Relaxed point defects in La2Cu2Al (Immm)

Each is one defect in a periodic cell, named by the atoms that it adds and removes. Nearby atoms may have rearranged, and its site needn't be the most stable one. Unless it was free, the lattice is the bulk crystal's, which may come from another functional.

One interstitial H atom (Al8Cu16HLa16), relaxed in r2SCAN with the lattice free:
41
Lattice="-8.6535 5.6384 0.0136 -8.6535 -5.6384 -0.0136 0 -5.6159 9.2491" pbc="T T T"
Cu -8.677 -4.178 -0.003
Cu -8.659 -1.473 0.018
Cu -12.979 -1.282 0.011
Al -15.172 0.004 0.003
Al -10.786 0.004 0.003
Al -6.518 -0.031 0.03
Al -2.133 -0.031 0.03
Cu -12.979 1.423 0.005
Cu -8.627 1.461 0.011
Cu -8.646 4.165 0.032
La -10.858 -2.816 1.814
La -6.476 -2.847 1.822
La -10.828 2.791 1.836
La -6.447 2.823 1.828
La -8.663 -5.657 2.81
La -12.979 0.025 2.841
La -8.642 -0.019 2.823
La -4.326 -0.015 2.776
Cu -10.817 -7.039 4.62
Cu -10.8 -4.257 4.623
Cu -6.493 -4.264 4.627
Al -12.979 -2.854 4.565
Al -8.642 -2.832 4.646
Al -4.326 -2.829 4.621
Cu -15.161 -1.413 4.625
Cu -10.797 -1.413 4.625
Cu -6.488 -1.401 4.634
Cu -10.812 1.374 4.64
Cu -6.505 1.381 4.636
Al -8.663 2.807 4.66
La -4.326 -5.747 6.358
La -12.979 -5.584 6.387
La -8.65 -5.635 6.465
La -8.654 0.003 6.479
La -10.906 -8.454 7.426
La -6.492 -8.456 7.441
La -6.398 -2.816 7.439
La -10.812 -2.817 7.455
H -4.326 -3.83 7.641
Cu -4.326 -7.06 9.235
Cu -4.326 -4.329 9.242

One La vacancy (Al12Cu24La23), relaxed in r2SCAN:
59
Lattice="0 -5.6314 9.2166 0 0 18.4331 -12.991 0 0" pbc="T T T"
La -8.498 0 2.809
La -4.493 0 2.809
Al -8.665 -2.801 4.59
Al -4.326 -2.801 4.59
Cu -6.496 -1.47 4.628
Cu -10.789 -1.307 4.639
Cu -2.202 -1.307 4.639
Al 0 -2.791 4.654
La 0 0 6.226
La -8.588 0 6.485
La -4.403 0 6.485
La -6.496 -2.823 7.436
La -10.863 -2.723 7.42
La -2.128 -2.723 7.42
Cu 0 -4.363 9.116
Cu -8.681 -4.191 9.208
Cu -4.31 -4.191 9.208
Al -6.496 0 9.246
Cu -8.711 -1.477 9.261
Cu -4.28 -1.477 9.261
Cu 0 -1.439 9.303
Al -10.853 0 9.285
Al -2.138 0 9.285
La -6.496 -2.806 10.999
La -10.98 -3.103 11.116
La -2.011 -3.103 11.116
La -8.727 0 11.97
La -4.264 0 11.97
La 0 0 12.032
Cu -6.496 -4.161 13.845
Al -8.665 -2.831 13.807
Al -4.326 -2.831 13.807
Cu -10.821 -1.447 13.807
Cu -6.496 -1.384 13.787
Cu -2.171 -1.447 13.807
Cu -10.789 -4.324 13.855
Cu -2.202 -4.324 13.855
Al 0 -2.841 13.87
La 0 0 15.536
La -8.645 0 15.575
La -4.347 0 15.575
La -10.863 -2.908 16.636
La -2.128 -2.908 16.636
La -6.496 -2.808 16.653
Al -10.77 0 18.245
Al -2.221 0 18.245
Cu 0 -1.269 18.333
Cu -8.681 -1.44 18.424
Cu -4.31 -1.44 18.424
Al -6.496 0 18.411
Cu -8.711 -4.154 18.478
Cu -4.28 -4.154 18.478
Cu 0 -4.193 18.519
La -6.496 -2.826 20.215
La -10.98 -2.529 20.333
La -2.011 -2.529 20.333
Cu -10.821 -4.184 23.024
Cu -6.496 -4.248 23.004
Cu -2.171 -4.184 23.024

One Cu vacancy (Al12Cu23La24), relaxed in r2SCAN:
59
Lattice="0 -5.6314 9.2166 0 0 18.4331 -12.991 0 0" pbc="T T T"
La 0 -0.024 2.717
La -8.704 -0.001 2.771
La -4.287 -0.001 2.771
Al -8.668 -2.81 4.628
Al -4.323 -2.81 4.628
Cu -10.836 -1.386 4.623
Cu -6.496 -1.355 4.621
Cu -2.155 -1.386 4.623
Al 0 -2.807 4.664
La -10.844 -2.809 7.43
La -6.496 -2.824 7.391
La -2.147 -2.809 7.43
Cu -8.675 -4.17 9.217
Cu -4.316 -4.17 9.217
Cu -8.655 -1.447 9.217
Cu -4.336 -1.447 9.217
Cu 0 -1.178 9.217
Al -6.496 -0.007 9.217
La -10.844 -2.809 11.004
La -6.496 -2.824 11.042
La -2.147 -2.809 11.004
Cu -6.496 -4.275 13.803
Cu -10.837 -4.24 13.792
Cu -2.154 -4.24 13.792
Al -8.668 -2.81 13.805
Al -4.323 -2.81 13.805
Al 0 -2.807 13.769
Cu -10.836 -1.386 13.81
Cu -6.496 -1.355 13.812
Cu -2.155 -1.386 13.81
La -8.667 -5.627 15.638
La -4.324 -5.627 15.638
La 0 -5.598 15.599
La -8.704 -0.001 15.662
La -4.287 -0.001 15.662
La 0 -0.024 15.716
La -10.801 -2.815 16.613
La -6.496 -2.823 16.572
La -2.19 -2.815 16.613
Al -10.784 -5.611 18.433
Al -2.207 -5.611 18.433
Cu -8.637 -4.199 18.433
Cu -4.354 -4.199 18.433
Cu 0 -4.175 18.433
Cu -8.635 -1.481 18.433
Cu -4.356 -1.481 18.433
Cu 0 -1.531 18.433
Al -10.793 -0.05 18.433
Al -6.496 -0.02 18.433
Al -2.198 -0.05 18.433
La -10.801 -2.815 20.253
La -6.496 -2.823 20.294
La -2.19 -2.815 20.253
La -8.667 -5.627 21.228
La -4.324 -5.627 21.228
La 0 -5.598 21.268
Cu -6.496 -4.275 23.064
Cu -10.837 -4.24 23.075
Cu -2.154 -4.24 23.075

One Al vacancy (Al11Cu24La24), relaxed in r2SCAN:
59
Lattice="0 -5.6314 9.2166 0 0 18.4331 -12.991 0 0" pbc="T T T"
Al -10.816 -0.017 0.053
La -8.671 -0.032 2.791
La -4.33 -0.003 2.787
Cu -10.817 -1.619 4.607
Cu -6.488 -1.411 4.607
Cu -2.14 -1.297 4.607
La -8.671 -0.032 6.424
La -4.33 -0.003 6.428
La -10.924 -2.866 7.409
La -6.484 -2.842 7.401
La -2.075 -2.815 7.351
Cu -8.687 -4.191 9.243
Cu -4.325 -4.188 9.229
Cu -8.683 -1.476 9.2
Cu -4.323 -1.482 9.192
Cu -12.986 -1.367 9.189
Al -10.816 -0.017 9.161
Al -6.508 -0.022 9.197
Al -2.168 -0.016 9.192
Cu -12.987 -4.275 9.252
La -2.15 -2.843 10.971
La -10.841 -2.786 11.071
La -6.538 -2.828 11.054
La -8.64 -0.013 11.987
La -4.313 -0.021 11.96
La -12.923 -5.52 12.127
La -0.044 -0.107 12.069
Cu -6.534 -4.322 13.824
Cu -2.165 -4.142 13.824
Al -8.624 -2.783 13.824
Al -4.397 -2.829 13.824
Cu -0.026 -2.738 13.824
Cu -2.232 -1.48 13.824
Cu -10.814 -1.361 13.824
Cu -6.475 -1.314 13.824
La -12.923 -5.52 15.52
La -0.044 -0.107 15.579
La -8.64 -0.013 15.661
La -4.313 -0.021 15.688
La -10.841 -2.786 16.576
La -6.538 -2.828 16.593
La -2.15 -2.843 16.677
Cu -12.987 -4.275 18.396
Cu -8.687 -4.191 18.404
Cu -4.325 -4.188 18.418
Cu -8.683 -1.476 18.448
Cu -4.323 -1.482 18.456
Cu -12.986 -1.367 18.458
Al -6.508 -0.022 18.451
Al -2.168 -0.016 18.456
La -10.924 -2.866 20.238
La -6.484 -2.842 20.247
La -2.075 -2.815 20.296
Cu -10.836 -4.31 23.04
Cu -6.464 -4.255 23.04
Cu -2.177 -4.316 23.04
Al -8.631 -2.861 23.04
Al -4.296 -2.825 23.04
Al -0.04 -2.841 23.04
